Relaxed structures: Pnma GeSe(100) on Pnnm Bi2O2S(021)

3 cells of GeSe(100) on 1 of Bi2O2S(021), with [010] along [100]; the film is strained by +3.4% and +2.2% in the plane and −1.6% along its normal. The learned potential PET-MAD placed the film on the substrate, for up to three pairs of terminations. DFT then relaxed up to 6 Å on each side of the interface, with the rest of the substrate held and the rest of the film rigid, and the same atoms of each slab alone.

The strained slab of Pnma GeSe(100) alone (30 Ge and 30 Se atoms), relaxed in r2SCAN+rVV10:
60
Lattice="3.8705 0 0 0 14.1764 0 0 0 38.4" pbc="T T F"
Ge 0.081 1.306 7.061
Ge 0.078 6.031 7.061
Ge 0.079 10.758 7.061
Se 2.014 4.331 7.283
Se 2.014 9.057 7.283
Se 2.017 13.782 7.282
Se 0.081 1.955 9.502
Se 0.08 6.68 9.503
Se 0.081 11.406 9.503
Ge 2.016 3.658 9.743
Ge 2.015 8.383 9.743
Ge 2.016 13.109 9.743
Ge 0.1 0.092 12.446
Ge 0.1 4.817 12.446
Ge 0.1 9.543 12.446
Se 2.032 1.759 12.752
Se 2.032 6.484 12.752
Se 2.032 11.21 12.752
Se 0.093 4.118 14.913
Se 0.093 8.843 14.913
Se 0.093 13.569 14.913
Ge 2.027 2.449 15.219
Ge 2.027 7.175 15.219
Ge 2.027 11.9 15.219
Ge 0.088 1.252 17.812
Ge 0.088 5.978 17.812
Ge 0.088 10.703 17.812
Se 2.026 4.312 18.121
Se 2.026 9.037 18.121
Se 2.026 13.763 18.121
Se 0.093 1.948 20.277
Se 0.093 6.673 20.277
Se 0.093 11.399 20.277
Ge 2.03 3.619 20.584
Ge 2.03 8.344 20.584
Ge 2.03 13.07 20.584
Ge 0.1 0.092 23.18
Ge 0.1 4.817 23.18
Ge 0.1 9.543 23.18
Se 2.032 1.759 23.486
Se 2.032 6.484 23.486
Se 2.032 11.21 23.486
Se 0.093 4.118 25.646
Se 0.093 8.843 25.646
Se 0.093 13.569 25.646
Ge 2.027 2.449 25.953
Ge 2.027 7.175 25.953
Ge 2.027 11.9 25.953
Ge 0.081 1.278 28.679
Ge 0.081 6.004 28.679
Ge 0.081 10.729 28.679
Se 2.018 4.316 28.924
Se 2.018 9.042 28.924
Se 2.018 13.767 28.924
Se 0.083 1.968 31.123
Se 0.083 6.694 31.123
Se 0.083 11.419 31.123
Ge 2.017 3.663 31.364
Ge 2.017 8.389 31.364
Ge 2.017 13.114 31.364
